Relaxed crystal structures

Hf9Mo4B (P63/mmc), relaxed in r2SCAN:
{"group": "P6_3/mmc", "cell": {"a": 8.531, "c": 8.468}, "sites": [["Hf", "6h", 0.5404, 0.0808, 0.25], ["Hf", "12k", 0.2037, 0.4074, 0.0549], ["Mo", "2a", 0, 0, 0], ["Mo", "6h", 0.8895, 0.779, 0.25], ["B", "2c", "1/3", "2/3", 0.25]]}

Hf9W4B (P63/mmc), relaxed in r2SCAN:
{"group": "P6_3/mmc", "cell": {"a": 8.551, "c": 8.495}, "sites": [["Hf", "6h", 0.5401, 0.0802, 0.25], ["Hf", "12k", 0.2029, 0.4058, 0.0558], ["W", "2a", 0, 0, 0], ["W", "6h", 0.8893, 0.7786, 0.25], ["B", "2c", "1/3", "2/3", 0.25]]}

Hf2NiAl3 (R-3m), relaxed in r2SCAN:
{"group": "R-3m", "cell": {"a": 5.209, "c": 12.293}, "sites": [["Hf", "6c", 0, 0, 0.3738], ["Ni", "3a", 0, 0, 0], ["Al", "9d", 0.5, 0, 0.5]]}

Hf2TiN3 (I4/mmm), relaxed in r2SCAN:
{"group": "I4/mmm", "cell": {"a": 3.142, "c": 13.407}, "sites": [["Hf", "4e", 0, 0, 0.3407], ["Ti", "2a", 0, 0, 0], ["N", "2b", 0, 0, 0.5], ["N", "4e", 0, 0, 0.1675]]}

Hf2NiGa3 (Cm), relaxed in r2SCAN:
{"group": "Cm", "cell": {"a": 9.675, "b": 4.113, "c": 6.425, "beta": 130.97}, "sites": [["Hf", "2a", 0, 0, 0], ["Hf", "2a", 0.0819, 0, 0.5793], ["Ni", "2a", 0.3698, 0, 0.5585], ["Ga", "2a", 0.3764, 0, 0.1761], ["Ga", "2a", 0.6837, 0, 0.9539], ["Ga", "2a", 0.7155, 0, 0.4199]]}

HfBi (Cmcm), relaxed in r2SCAN:
{"group": "Cmcm", "cell": {"a": 3.826, "b": 10.787, "c": 14.28}, "sites": [["Hf", "4c", 0, 0.1021, 0.25], ["Hf", "8f", 0, 0.429, 0.1099], ["Bi", "4c", 0, 0.8181, 0.25], ["Bi", "8f", 0, 0.1408, 0.0501]]}

HfAs (Cmcm), relaxed in r2SCAN:
{"group": "Cmcm", "cell": {"a": 3.603, "b": 9.761, "c": 13.161}, "sites": [["Hf", "4c", 0, 0.129, 0.25], ["Hf", "8f", 0, 0.422, 0.105], ["As", "4c", 0, 0.8379, 0.25], ["As", "8f", 0, 0.1358, 0.0519]]}

Hf2SiAs3 (P-4m2), relaxed in r2SCAN:
{"group": "P-4m2", "cell": {"a": 3.643, "c": 8.166}, "sites": [["Hf", "2g", 0, 0.5, 0.265], ["Si", "1a", 0, 0, 0], ["As", "1b", 0.5, 0.5, 0], ["As", "2g", 0, 0.5, 0.6153]]}
